Relaxed point defects in Zr6Tl2O (Fm-3m)

Each is one defect in a periodic cell, named by the atoms that it adds and removes. Nearby atoms may have rearranged, and its site needn't be the most stable one. Unless it was free, the lattice is the bulk crystal's, which may come from another functional.

One Zr vacancy (O6Tl12Zr35, charge +2, atomic moments summing to 2.5 μB), loosely relaxed in r2SCAN:
53
Lattice="9.0016 4.5008 -4.5008 4.5008 -9.0016 -4.5008 -4.5008 -4.5008 -9.0016" pbc="T T T"
Tl 6.778 -6.774 -15.785
Zr 2.199 -8.979 -13.501
O 4.528 -9.049 -13.527
Zr 6.852 -8.988 -13.523
Zr 9.022 -6.761 -13.527
Zr 4.506 -6.718 -13.506
Zr 6.711 -4.537 -13.528
Zr 4.628 -2.249 -13.508
Zr 0.004 -8.999 -11.318
Tl 6.758 -6.751 -11.261
Zr 4.496 -4.495 -11.315
Tl 2.234 -2.253 -11.262
Zr 4.616 -0.007 -11.257
Tl 2.255 -11.229 -11.236
Zr 4.495 -8.981 -11.224
Tl 2.227 -6.728 -11.236
Zr -0.083 -4.5 -11.172
Zr 8.984 -4.478 -11.198
Tl 6.736 -2.261 -11.235
Zr 2.336 -8.981 -8.978
O 0.034 -8.926 -9.017
Zr 4.533 -6.811 -8.997
Zr 8.975 -6.683 -8.992
Zr -0.136 -6.646 -8.991
Zr 2.202 -4.523 -8.981
O 4.496 -4.498 -9.009
Zr 6.817 -4.5 -9.011
Zr 11.148 -4.487 -9.014
Zr -0.072 -2.339 -9.005
Zr 8.988 -2.307 -9.023
Zr 4.487 -2.192 -9.009
Zr 6.711 0.035 -8.948
Tl 2.238 -6.75 -6.763
Zr -0.115 -4.524 -6.846
Zr 8.988 -4.519 -6.819
Tl 2.226 -2.268 -6.775
Tl 6.758 -2.253 -6.758
Zr 4.511 0.006 -6.787
Zr 4.573 -9.012 -6.725
Tl 6.752 -6.754 -6.749
Zr 4.529 -4.517 -6.697
Zr 9.018 0.022 -6.735
Tl 6.772 2.287 -6.723
O 0.031 -4.485 -4.568
Zr 4.576 -6.778 -4.489
Zr 2.331 -4.534 -4.532
Zr 4.501 -2.287 -4.535
Zr -0.013 -2.179 -4.491
Zr 2.2 -0.004 -4.528
O 4.529 0.02 -4.455
Zr 6.849 0.003 -4.52
O 8.955 4.477 -4.478
Tl 2.253 -2.266 -2.286

One Zr vacancy (O6Tl12Zr35, charge +4), relaxed in r2SCAN:
53
Lattice="9.0016 4.5008 -4.5008 4.5008 -9.0016 -4.5008 -4.5008 -4.5008 -9.0016" pbc="T T T"
Tl 6.755 -6.786 -15.787
Zr 9.034 -6.77 -13.568
Zr 2.209 -8.974 -13.485
O 4.535 -9.02 -13.515
Zr 6.849 -8.989 -13.519
Zr 4.485 -6.704 -13.468
Zr 6.721 -4.588 -13.523
Zr 4.64 -2.232 -13.497
Tl 2.28 -11.241 -11.264
Zr -0.017 -9.044 -11.314
Zr 4.506 -4.478 -11.308
Tl 2.263 -2.241 -11.27
Tl 6.762 -2.241 -11.254
Zr 4.617 -0.007 -11.266
Zr 4.503 -8.971 -11.215
Tl 6.769 -6.76 -11.242
Tl 2.222 -6.72 -11.237
Zr -0.076 -4.466 -11.188
Zr 8.98 -4.467 -11.207
Zr -0.052 -2.31 -9.054
Zr 2.325 -8.979 -8.993
O 0.034 -8.933 -9.026
Zr 4.529 -6.805 -8.988
Zr -0.1 -6.651 -8.985
Zr 8.988 -6.691 -8.959
Zr 2.142 -4.515 -8.993
O 4.458 -4.5 -9.008
Zr 6.795 -4.496 -9.013
Zr 11.136 -4.491 -9.012
O 13.434 -4.519 -8.986
Zr 8.982 -2.299 -9.025
Zr 4.504 -2.196 -9.02
Zr 6.718 0.042 -8.924
Zr -0.1 -4.506 -6.866
Tl 2.236 -6.754 -6.754
Zr 8.989 -4.555 -6.807
Tl 2.226 -2.271 -6.78
Tl 6.763 -2.261 -6.751
Zr 4.505 -0.025 -6.797
Zr 4.575 -9.014 -6.72
Tl 6.736 -6.758 -6.744
Zr 4.517 -4.517 -6.704
Zr 9.029 0.05 -6.72
Tl 6.763 2.295 -6.724
O 0.025 -4.487 -4.571
Zr 4.574 -6.786 -4.498
Zr 2.315 -4.53 -4.522
Zr 4.492 -2.297 -4.528
Zr -0.02 -2.2 -4.474
Zr 2.213 -0.032 -4.519
O 4.535 0.009 -4.474
Zr 6.844 0.029 -4.53
Tl 2.278 -2.261 -2.26

One Zr vacancy (O6Tl12Zr35, charge -2, atomic moments summing to 1.3 μB), loosely relaxed in r2SCAN:
53
Lattice="9.0016 4.5008 -4.5008 4.5008 -9.0016 -4.5008 -4.5008 -4.5008 -9.0016" pbc="T T T"
Tl 6.766 -6.77 -15.779
Zr 2.195 -8.976 -13.491
O 4.514 -9.037 -13.528
Zr 6.837 -8.992 -13.52
Zr 9.025 -6.804 -13.513
Zr 4.513 -6.697 -13.499
Zr 6.732 -4.535 -13.507
Zr 4.59 -2.264 -13.509
Tl 2.26 -11.243 -11.256
Zr -0.027 -9.01 -11.329
Tl 6.76 -6.756 -11.253
Zr 4.515 -4.505 -11.331
Tl 2.231 -2.25 -11.258
Tl 6.746 -2.24 -11.261
Zr 4.509 -8.978 -11.226
Tl 2.221 -6.73 -11.239
Zr -0.078 -4.503 -11.157
Zr 8.972 -4.486 -11.209
Zr 4.587 0.006 -11.243
O 0.04 -8.973 -9.031
Zr 2.337 -8.969 -8.979
Zr 4.532 -6.814 -9.007
Zr -0.085 -6.65 -8.987
Zr 8.975 -6.687 -9.003
Zr 2.217 -4.52 -8.985
O 4.498 -4.49 -9.015
Zr 6.806 -4.49 -9.016
Zr 11.15 -4.488 -9.015
O 13.45 -4.514 -8.99
Zr -0.072 -2.347 -9.008
Zr 8.976 -2.295 -9.015
Zr 4.514 -2.172 -9.002
Zr 6.733 0.007 -8.969
Zr -0.081 -4.517 -6.855
Tl 2.238 -6.755 -6.752
Zr 8.975 -4.502 -6.815
Tl 2.22 -2.265 -6.776
Tl 6.759 -2.254 -6.751
Zr 4.515 -0.008 -6.803
Zr 4.56 -9.015 -6.747
Tl 6.757 -6.766 -6.739
Zr 4.528 -4.5 -6.694
Zr 9.023 0.008 -6.7
Tl 6.767 2.276 -6.732
Zr 4.556 -6.756 -4.492
O 0.04 -4.474 -4.532
Zr 2.336 -4.525 -4.54
Zr 4.511 -2.28 -4.528
Zr -0.027 -2.175 -4.495
Zr 2.196 -0.017 -4.53
O 4.516 0.025 -4.463
Zr 6.838 0.013 -4.515
Tl 2.258 -2.254 -2.262

One Zr vacancy (O6Tl12Zr35, charge -4), relaxed in r2SCAN:
53
Lattice="9.0016 4.5008 -4.5008 4.5008 -9.0016 -4.5008 -4.5008 -4.5008 -9.0016" pbc="T T T"
Tl 6.773 -6.772 -15.78
Zr 2.193 -8.972 -13.489
O 4.499 -9.009 -13.522
Zr 6.828 -8.986 -13.515
Zr 9.048 -6.841 -13.514
Zr 4.516 -6.686 -13.504
Zr 6.721 -4.544 -13.497
Zr 4.551 -2.264 -13.503
Tl 2.278 -11.28 -11.284
Zr -0.025 -9.017 -11.335
Tl 6.754 -6.755 -11.252
Zr 4.508 -4.495 -11.33
Tl 2.226 -2.238 -11.268
Tl 6.764 -2.196 -11.307
Zr 4.522 -8.99 -11.23
Tl 2.238 -6.744 -11.239
Zr -0.054 -4.512 -11.177
Zr 8.967 -4.475 -11.226
Zr 4.551 0.005 -11.247
O 0.024 -9.027 -9.042
Zr 2.323 -8.99 -8.995
Zr 4.525 -6.815 -8.994
Zr -0.033 -6.693 -8.979
Zr 8.98 -6.693 -9.016
Zr 2.165 -4.501 -9.004
O 4.472 -4.489 -9.014
Zr 6.787 -4.484 -9.024
Zr 11.144 -4.484 -9.017
O 13.458 -4.508 -8.998
Zr -0.05 -2.326 -8.996
Zr 8.967 -2.281 -9.031
Zr 4.508 -2.17 -9.016
Zr 6.722 -0.002 -8.96
Zr 4.55 -9.006 -6.751
Zr -0.026 -4.517 -6.811
Zr 8.981 -4.486 -6.808
Tl 2.24 -2.263 -6.762
Tl 6.754 -2.254 -6.753
Zr 4.52 -0.001 -6.816
Tl 2.25 -6.759 -6.75
Tl 6.779 -6.772 -6.733
Zr 4.525 -4.51 -6.693
Zr 9.048 0.011 -6.663
Tl 6.773 2.277 -6.728
Zr 4.544 -6.751 -4.504
O 0.024 -4.469 -4.472
Zr 2.323 -4.509 -4.521
Zr 4.527 -2.277 -4.521
Zr -0.03 -2.174 -4.492
Zr 2.191 -0.017 -4.534
O 4.496 0.019 -4.492
Zr 6.825 0.007 -4.518
Tl 2.28 -2.227 -2.226

One Tl vacancy (O6Tl11Zr36, charge +1), loosely relaxed in r2SCAN:
53
Lattice="9.0016 4.5008 -4.5008 4.5008 -9.0016 -4.5008 -4.5008 -4.5008 -9.0016" pbc="T T T"
Tl 6.726 -6.75 -15.756
Zr 9.05 -6.825 -13.568
O 4.456 -9.041 -13.47
Zr 6.794 -9.002 -13.523
Zr 4.485 -6.725 -13.505
Zr 6.714 -4.502 -13.53
Zr 4.508 -2.301 -13.539
Zr 2.142 -9.083 -13.419
Zr -0.075 -9.058 -11.303
Tl 6.776 -6.752 -11.281
Zr 4.492 -4.518 -11.319
Tl 2.27 -2.232 -11.268
Tl 6.746 -2.247 -11.274
Zr 4.489 -9.002 -11.175
Tl 2.235 -6.767 -11.245
Zr 0.009 -4.467 -11.209
Zr 8.999 -4.463 -11.211
Zr 4.541 0.06 -11.183
O 0.036 -9.011 -9.019
Zr 2.328 -8.993 -9.007
Zr 4.528 -6.8 -9.049
Zr -0.008 -6.685 -8.988
Zr 8.985 -6.689 -8.983
O -4.471 -4.493 -9.001
Zr -2.177 -4.513 -9.022
Zr 2.213 -4.497 -9.024
O 4.52 -4.49 -9.006
Zr 6.824 -4.493 -8.995
Zr 11.214 -4.472 -9.004
Zr -0.004 -2.338 -9.013
Zr 9.023 -2.298 -9.025
Zr 4.5 -2.184 -8.991
Zr 6.689 0.011 -8.992
Zr 4.503 -9.013 -6.827
Tl 2.268 -6.737 -6.774
Zr -0.026 -4.515 -6.822
Zr 8.995 -4.499 -6.782
Zr 4.512 -0.025 -6.821
Tl 6.736 2.278 -6.754
Tl 6.739 -6.761 -6.734
Zr 4.534 -4.469 -6.698
Tl 2.213 -2.26 -6.748
Tl 6.773 -2.267 -6.75
Zr 9.015 0.01 -6.71
O -0.001 -4.482 -4.53
Zr 2.3 -4.494 -4.522
Zr 4.542 -2.313 -4.541
Zr -0.06 -2.189 -4.497
Zr 2.212 0.014 -4.505
O 4.517 -0.003 -4.516
Zr 6.821 -0.019 -4.526
Zr 4.414 -6.708 -4.449
Tl 2.26 -2.243 -2.277

One Tl vacancy (O6Tl11Zr36, charge -1, atomic moments summing to 1.2 μB), loosely relaxed in r2SCAN:
53
Lattice="9.0016 4.5008 -4.5008 4.5008 -9.0016 -4.5008 -4.5008 -4.5008 -9.0016" pbc="T T T"
Tl 6.757 -6.755 -15.757
Zr 2.149 -9.037 -13.467
O 4.446 -9.038 -13.473
Zr 6.777 -9.006 -13.507
Zr 9.022 -6.848 -13.529
Zr 4.494 -6.712 -13.521
Zr 6.711 -4.514 -13.526
Zr 4.508 -2.31 -13.525
Zr -0.021 -9.033 -11.325
Tl 2.241 -6.77 -11.261
Tl 6.764 -6.755 -11.268
Zr 4.494 -4.524 -11.331
Tl 2.261 -2.244 -11.259
Tl 6.747 -2.241 -11.273
Zr 4.496 -8.97 -11.177
Zr 0.018 -4.498 -11.203
Zr 9.001 -4.482 -11.203
Zr 4.514 0.016 -11.163
O 0.031 -9.04 -9.019
Zr 2.329 -8.974 -8.999
Zr 4.53 -6.807 -9.017
Zr 0.009 -6.705 -8.979
Zr 8.99 -6.679 -8.979
O -4.473 -4.493 -8.971
Zr -2.174 -4.513 -9.04
Zr 2.208 -4.511 -9.015
O 4.513 -4.496 -9.017
Zr 6.815 -4.486 -9.003
Zr 11.21 -4.482 -8.996
Zr 0.002 -2.333 -9.045
Zr 9.016 -2.3 -9.014
Zr 4.498 -2.188 -8.993
Zr 6.688 0.013 -9.005
Zr 4.517 -9.028 -6.803
Tl 2.269 -6.743 -6.757
Zr -0.03 -4.504 -6.843
Zr 8.998 -4.488 -6.797
Tl 2.205 -2.252 -6.754
Tl 6.765 -2.258 -6.756
Zr 4.504 -0.017 -6.818
Tl 6.743 2.271 -6.762
Tl 6.744 -6.745 -6.734
Zr 4.507 -4.465 -6.702
Zr 9.01 0.001 -6.71
Zr 4.478 -6.685 -4.475
O -0.017 -4.471 -4.538
Zr 2.287 -4.494 -4.519
Zr 4.514 -2.307 -4.547
Zr -0.04 -2.166 -4.504
Zr 2.206 0.01 -4.493
O 4.511 0.008 -4.511
Zr 6.814 -0.01 -4.527
Tl 2.267 -2.257 -2.267

One interstitial Zr atom (O6Tl12Zr37, charge +2), loosely relaxed in r2SCAN:
55
Lattice="9.0016 4.5008 -4.5008 4.5008 -9.0016 -4.5008 -4.5008 -4.5008 -9.0016" pbc="T T T"
Tl 6.714 -6.733 -15.794
Zr 6.76 -9.13 -13.807
Zr 4.346 -6.739 -13.811
Zr 9.101 -6.739 -13.655
Zr 2.203 -8.998 -13.55
O 4.509 -8.991 -13.583
Zr 6.668 -4.397 -13.584
O 8.97 -4.52 -13.401
Zr 4.508 -2.317 -13.428
Tl 6.661 -6.847 -12.159
Tl 2.333 -11.175 -11.301
Zr -0.007 -9.001 -11.291
Zr 4.611 0.086 -11.254
Zr 4.638 -8.862 -11.225
Tl 2.296 -6.797 -11.216
Zr 4.664 -4.736 -11.163
Tl 2.43 -2.404 -11.18
Tl 6.76 -2.231 -11.241
Zr 0.023 -4.588 -11.107
Zr 8.881 -4.638 -11.042
Zr 7.09 -6.455 -9.55
Zr 0.046 -2.303 -9.06
Zr 2.281 -8.998 -9.001
Zr 2.13 -4.569 -8.96
O -4.466 -4.496 -8.992
Zr 8.99 -2.247 -8.953
Zr 4.485 -2.096 -8.979
Zr 6.665 0.05 -9.013
O 8.925 0.063 -9.013
Zr 0 -6.756 -8.918
Zr -2.148 -4.536 -8.945
Zr 11.208 -4.521 -8.887
O 4.315 -4.444 -8.891
Zr 6.502 -4.057 -8.86
Zr 4.364 -6.843 -8.805
Zr 8.894 -4.622 -6.944
Zr 0.016 -4.466 -6.779
Tl 2.237 -2.192 -6.771
Zr 9.014 0.149 -6.768
Tl 6.755 2.263 -6.754
Zr 4.43 -9.084 -6.713
Tl 2.138 -6.821 -6.65
Tl 6.624 -2.066 -6.738
Zr 4.34 0.215 -6.747
Tl 6.685 -6.833 -6.618
Zr 4.403 -4.552 -6.613
Zr 2.249 -4.459 -4.46
Zr 4.504 -2.371 -4.498
Zr 0.031 -2.116 -4.518
O 4.641 -0.209 -4.47
Zr 4.441 -6.695 -4.442
Zr 6.919 -0.095 -4.416
Zr 2.283 -0.109 -4.336
Zr 4.953 1.971 -4.297
Tl 2.269 -2.25 -2.197

One interstitial Zr atom (O6Tl12Zr37, charge +4), loosely relaxed in r2SCAN:
55
Lattice="9.0016 4.5008 -4.5008 4.5008 -9.0016 -4.5008 -4.5008 -4.5008 -9.0016" pbc="T T T"
Tl 6.666 -6.82 -15.652
O 4.484 -9.024 -13.5
Zr 9.06 -6.844 -13.535
Zr 4.44 -6.723 -13.459
O 9.008 -4.555 -13.499
Zr 6.685 -4.471 -13.543
Zr 4.451 -2.284 -13.525
Zr 6.811 -9.06 -13.428
Zr 2.196 -8.856 -13.24
Tl 6.797 -6.667 -11.39
Zr 4.474 -4.482 -11.393
Tl 2.16 -6.65 -11.265
Zr 9.136 -4.387 -11.302
Tl 6.741 -2.278 -11.286
Tl 2.258 -11.286 -11.213
Zr -0.094 -9.031 -11.227
Zr 4.544 -8.982 -11.182
Zr -0.08 -4.391 -11.243
Tl 2.254 -2.228 -11.202
Zr 4.493 -0.027 -11.159
Zr 4.421 -6.66 -9.221
Zr 9.442 -6.493 -9.18
Zr 2.353 -8.937 -9.085
Zr 6.76 -4.423 -9.148
Zr 0.014 -6.711 -9.044
Zr 2.182 -4.524 -9.046
O 4.468 -4.466 -9.03
Zr 11.329 -4.404 -8.992
Zr 9.013 -2.399 -8.968
Zr 4.533 -2.221 -8.956
Zr 6.726 -0.082 -9.003
O 9.048 -0.112 -8.975
Zr -2.174 -4.607 -8.895
Zr 0.12 -2.283 -8.76
Zr 7.085 -7.183 -8.481
Zr 4.708 -8.822 -6.933
Tl 6.894 2.32 -6.871
Tl 2.328 -6.746 -6.777
Zr -0.003 -4.655 -6.771
Zr 8.874 -4.659 -6.787
Tl 2.377 -2.473 -6.821
Zr 4.522 0.064 -6.77
Zr 4.693 -4.704 -6.693
Tl 6.746 -2.293 -6.732
Zr 8.97 -0.051 -6.673
Tl 6.742 -6.658 -5.886
Zr 2.166 -0.58 -4.67
Zr -0.07 -2.339 -4.554
Zr 2.322 -4.53 -4.467
Zr 4.499 -2.328 -4.503
Zr 6.772 0.005 -4.51
O 4.345 0.152 -4.505
Zr 4.353 -6.761 -4.276
Tl 2.206 -2.29 -2.2
O 0.094 -0.019 -0.066

One interstitial Zr atom (O6Tl12Zr37, charge -2), loosely relaxed in r2SCAN:
55
Lattice="9.0016 4.5008 -4.5008 4.5008 -9.0016 -4.5008 -4.5008 -4.5008 -9.0016" pbc="T T T"
Tl 6.805 -6.663 -15.73
O 4.613 -8.993 -13.526
Zr 6.909 -8.967 -13.509
Zr 2.228 -8.83 -13.461
Zr 6.725 -4.48 -13.45
O 9.005 -4.543 -13.538
Zr 4.547 -2.302 -13.453
Zr 9.052 -6.82 -13.428
Zr 4.636 -6.684 -13.438
Zr 4.129 -9.046 -11.396
Tl 2.135 -11.255 -11.326
Zr -0.036 -8.891 -11.336
Tl 6.798 -2.214 -11.275
Zr 4.484 0.085 -11.257
Tl 6.833 -6.801 -11.158
Tl 2.294 -6.725 -11.23
Zr 4.617 -4.511 -11.24
Zr 9.056 -4.411 -11.208
Tl 2.358 -2.226 -11.197
Zr 0.171 -4.546 -11.074
Zr 2.298 -4.605 -9.065
Zr -2.172 -4.455 -9.057
Zr 0.096 -2.283 -9.067
Zr 4.624 -2.217 -9.061
Zr 4.567 -6.824 -9.002
Zr -0.016 -6.738 -8.972
Zr 6.895 -4.478 -8.959
Zr 11.284 -4.41 -8.952
Zr 9.057 -2.293 -9.035
Zr 6.601 -0.112 -8.976
O 8.956 -0.093 -9.032
Zr 2.268 -8.896 -8.939
Zr 9.211 -6.492 -8.871
O 4.596 -4.529 -8.904
Tl 2.381 -2.377 -7.076
Zr 0.029 -4.467 -6.886
Zr 4.498 -9.014 -6.795
Tl 2.295 -6.688 -6.738
Zr 9.106 -4.324 -6.744
Tl 6.794 -2.197 -6.688
Zr 4.477 -0.086 -6.657
Zr 9.048 -0.022 -6.663
Zr 4.527 -4.38 -6.62
Tl 6.695 2.261 -6.611
Tl 6.721 -6.469 -6.477
Zr 1.277 -0.934 -4.96
O 4.568 -8.96 -4.551
Zr 4.404 -6.61 -4.475
Zr 2.231 -4.371 -4.511
Zr -0.617 -2.507 -4.418
Zr 4.453 -2.136 -4.444
Zr 6.99 -0.026 -4.423
O 4.844 0.15 -4.425
Zr 2.774 0.672 -3.951
Tl 2.226 -2.189 -2.254

One interstitial Zr atom (O6Tl12Zr37, charge -4), loosely relaxed in r2SCAN:
55
Lattice="9.0016 4.5008 -4.5008 4.5008 -9.0016 -4.5008 -4.5008 -4.5008 -9.0016" pbc="T T T"
Tl 6.719 -6.658 -15.88
O 4.536 -9.1 -13.616
Zr 2.264 -8.988 -13.453
Zr 6.824 -9.007 -13.536
Zr 8.919 -6.781 -13.541
Zr 6.658 -4.528 -13.532
Zr 4.489 -6.786 -13.449
Zr 4.451 -2.284 -13.425
Zr 4.514 -4.558 -11.374
Tl 2.238 -11.255 -11.259
Zr -0.039 -9.037 -11.348
Zr 4.548 -9.028 -11.292
Tl 6.757 -6.838 -11.272
Zr 8.939 -4.572 -11.252
Tl 6.734 -2.236 -11.254
Tl 2.243 -6.785 -11.236
Zr 0.167 -4.497 -11.175
Tl 2.249 -2.267 -11.242
Zr 4.41 0.063 -11.216
Zr 6.917 -4.534 -9.162
Zr 2.242 -9.092 -9.118
O -0.044 -8.946 -9.062
Zr 4.548 -6.936 -9.056
O 4.571 -4.576 -9.146
Zr 4.476 -2.212 -9.07
Zr 9.037 -2.205 -9.119
Zr 6.527 0.021 -9.058
Zr 9.06 -6.78 -9.003
Zr 11.163 -4.495 -9.028
Zr 0.005 -6.643 -8.921
Zr 2.298 -4.564 -8.923
Zr -2.169 -4.483 -8.876
Zr 0.094 -2.379 -8.911
O 8.665 0.031 -8.891
Zr 5.087 -4.52 -7.026
Tl 2.195 -7.043 -6.919
Zr 9.005 -4.47 -6.89
Zr 4.478 -9.062 -6.811
Tl 6.934 -6.869 -6.814
Tl 6.807 -2.22 -6.805
Zr 4.508 -0.021 -6.83
Tl 6.697 2.265 -6.754
Zr 0.083 -4.491 -6.659
Tl 2.325 -2.336 -6.701
Zr 8.781 0.005 -6.533
Zr 3.279 -5.035 -5.284
Zr 4.947 -6.933 -4.578
Zr 4.558 -2.339 -4.556
Zr -0.203 -2.082 -4.589
Zr 2.219 -0.123 -4.516
O 4.47 -0.073 -4.495
Zr 6.768 -0.034 -4.486
O 8.954 4.438 -4.508
Zr 1.687 -3.877 -3.88
Tl 2.349 -1.996 -1.994

One interstitial Tl atom (O6Tl13Zr36, charge -1, atomic moments summing to 1.3 μB), loosely relaxed in r2SCAN:
55
Lattice="9.0016 4.5008 -4.5008 4.5008 -9.0016 -4.5008 -4.5008 -4.5008 -9.0016" pbc="T T T"
Tl 6.735 -6.686 -15.839
Zr 6.771 -8.977 -13.606
Zr 2.216 -8.914 -13.481
O 4.5 -8.907 -13.536
Zr 8.853 -6.844 -13.493
Zr 4.452 -6.643 -13.481
O 8.926 -4.482 -13.464
Zr 6.665 -4.588 -13.442
Zr 4.56 -2.336 -13.321
Tl 2.134 -11.229 -11.455
Zr 0.009 -9.017 -11.285
Zr 4.485 -9.025 -11.229
Zr 8.72 -4.788 -11.187
Zr 4.569 -4.569 -11.226
Tl 2.233 -2.251 -11.202
Tl 6.855 -2.22 -11.218
Zr 4.54 0.062 -11.213
Tl 6.637 -6.899 -11.118
Tl 2.284 -6.766 -11.125
Zr 0.033 -4.568 -11.139
Zr 9.239 -2.206 -9.264
Zr 2.154 -9.33 -9.237
Zr 2.239 -4.287 -9.165
Zr -0.041 -2.176 -9.12
Zr 4.6 -2.079 -9.086
Zr 6.739 0.185 -9.055
O -4.407 -4.46 -8.956
O 4.521 -4.504 -8.998
Zr 6.818 -4.428 -8.988
Zr -2.098 -4.543 -8.948
Zr 4.339 -6.903 -8.765
Zr 8.925 -6.77 -8.827
Zr 0.284 -6.753 -8.686
Zr 11.29 -4.73 -8.725
Zr 8.944 -4.375 -6.849
Zr -0.113 -4.15 -6.805
Zr 4.819 -4.141 -6.828
Tl 2.306 -2.138 -6.807
Tl 6.898 -2.033 -6.816
Zr 4.491 0.018 -6.831
Tl 2.256 -8.121 -6.744
Tl 6.696 -6.742 -6.743
Tl 2.374 -5.475 -6.684
Zr 9.063 0.148 -6.666
Tl 6.738 2.186 -6.685
Zr 4.339 -6.651 -4.72
O 0.03 -4.5 -4.473
Zr 4.682 -2.196 -4.458
Zr 0.033 -2.148 -4.52
O 4.556 0.03 -4.501
Zr 2.252 -0.124 -4.427
Zr 6.847 0.04 -4.383
Zr 2.303 -4.093 -4.292
Zr 0.255 -0.316 -2.127
Tl 2.45 -2.27 -2.022

One interstitial Tl atom (O6Tl13Zr36, charge -3), relaxed in r2SCAN:
55
Lattice="9.0016 4.5008 -4.5008 4.5008 -9.0016 -4.5008 -4.5008 -4.5008 -9.0016" pbc="T T T"
Tl 6.749 -6.69 -15.834
Zr 6.76 -8.987 -13.612
Zr 2.206 -8.92 -13.475
O 4.491 -8.909 -13.538
Zr 8.856 -6.848 -13.515
Zr 4.451 -6.635 -13.479
O 8.927 -4.487 -13.47
Zr 6.662 -4.562 -13.43
Zr 4.551 -2.323 -13.287
Tl 2.116 -11.231 -11.452
Zr 0.011 -8.976 -11.277
Zr 4.467 -9.05 -11.24
Zr 8.73 -4.809 -11.207
Zr 0.035 -4.574 -11.151
Zr 4.558 -4.536 -11.228
Tl 2.213 -2.244 -11.192
Tl 6.885 -2.231 -11.227
Zr 4.557 0.007 -11.206
Tl 6.619 -6.899 -11.119
Tl 2.297 -6.754 -11.128
Zr 2.16 -9.314 -9.254
Zr 9.258 -2.213 -9.266
Zr 2.236 -4.277 -9.166
Zr -0.059 -2.184 -9.136
Zr 4.61 -2.094 -9.085
Zr 6.753 0.162 -9.064
O -4.394 -4.457 -8.958
O 4.534 -4.519 -8.992
Zr 6.827 -4.419 -8.994
Zr -2.078 -4.561 -8.919
O 9.054 -0.024 -8.946
Zr 4.331 -6.886 -8.764
Zr 8.914 -6.767 -8.817
Zr 0.294 -6.747 -8.701
Zr 11.288 -4.739 -8.727
Zr 8.926 -4.379 -6.845
Zr -0.099 -4.124 -6.787
Zr 4.819 -4.131 -6.824
Tl 2.306 -2.13 -6.808
Tl 6.899 -2.025 -6.81
Zr 4.481 0.033 -6.848
Tl 2.255 -8.121 -6.743
Tl 6.676 -6.755 -6.743
Tl 2.378 -5.478 -6.683
Tl 6.736 2.18 -6.698
Zr 9.076 0.161 -6.648
Zr 4.329 -6.677 -4.716
Zr 0.021 -2.162 -4.525
Zr 4.694 -2.174 -4.465
O 4.545 0.047 -4.519
Zr 2.244 -0.133 -4.427
Zr 6.849 0.056 -4.379
Zr 2.318 -4.073 -4.295
Zr 0.236 -0.341 -2.121
Tl 2.446 -2.259 -2.023

One interstitial O atom (O7Tl12Zr36, charge +2, atomic moments summing to 1.4 μB), relaxed in r2SCAN:
55
Lattice="9.0016 4.5008 -4.5008 4.5008 -9.0016 -4.5008 -4.5008 -4.5008 -9.0016" pbc="T T T"
Tl 6.727 -6.757 -15.747
Zr 2.287 -9.024 -13.474
O 4.529 -8.976 -13.523
Zr 6.82 -9.008 -13.497
Zr 8.988 -6.82 -13.518
Zr 4.486 -6.687 -13.474
Zr 6.664 -4.499 -13.493
Zr 4.494 -2.271 -13.491
Zr -0.041 -8.985 -11.255
Zr 4.509 -4.487 -11.274
Tl 6.753 -2.236 -11.258
Tl 2.216 -11.259 -11.247
Zr 4.496 -9.042 -11.199
Tl 6.752 -6.766 -11.246
Tl 2.278 -6.742 -11.219
Zr 0.022 -4.506 -11.172
Zr 8.995 -4.514 -11.231
Tl 2.252 -2.252 -11.24
Zr 4.487 0.024 -11.189
O -0.021 -8.998 -9.025
Zr 2.303 -9.024 -9.025
Zr 4.525 -6.83 -8.998
Zr -0.021 -6.673 -9.008
Zr 9.011 -6.732 -9.013
Zr -2.198 -4.471 -8.984
Zr 2.2 -4.478 -8.979
O 4.525 -4.506 -8.977
Zr 6.841 -4.503 -9.012
Zr 11.168 -4.507 -9.008
Zr -0.003 -2.294 -8.972
Zr 9.018 -2.317 -9.028
Zr 4.517 -2.184 -8.986
Zr 6.684 0.003 -9.005
O 8.973 -0.027 -8.98
Zr 4.481 -8.997 -6.832
Tl 2.226 -6.762 -6.784
Tl 6.777 -6.78 -6.764
Zr 0.007 -4.464 -6.804
Zr 8.99 -4.524 -6.82
Tl 2.287 -2.247 -6.755
Tl 6.777 -2.248 -6.756
Zr 4.516 -0.028 -6.812
Tl 6.752 2.251 -6.761
Zr 4.543 -4.522 -6.746
Zr 9.014 0.02 -6.682
O 4.482 -8.973 -4.509
Zr 4.462 -6.738 -4.531
Zr 2.214 -4.482 -4.527
O 4.5 -4.503 -4.499
Zr 4.542 -2.268 -4.468
Zr 0.004 -2.21 -4.528
Zr 2.2 -0.032 -4.518
O 4.521 -0.032 -4.492
Zr 6.837 0.004 -4.494
Tl 2.225 -2.224 -2.237
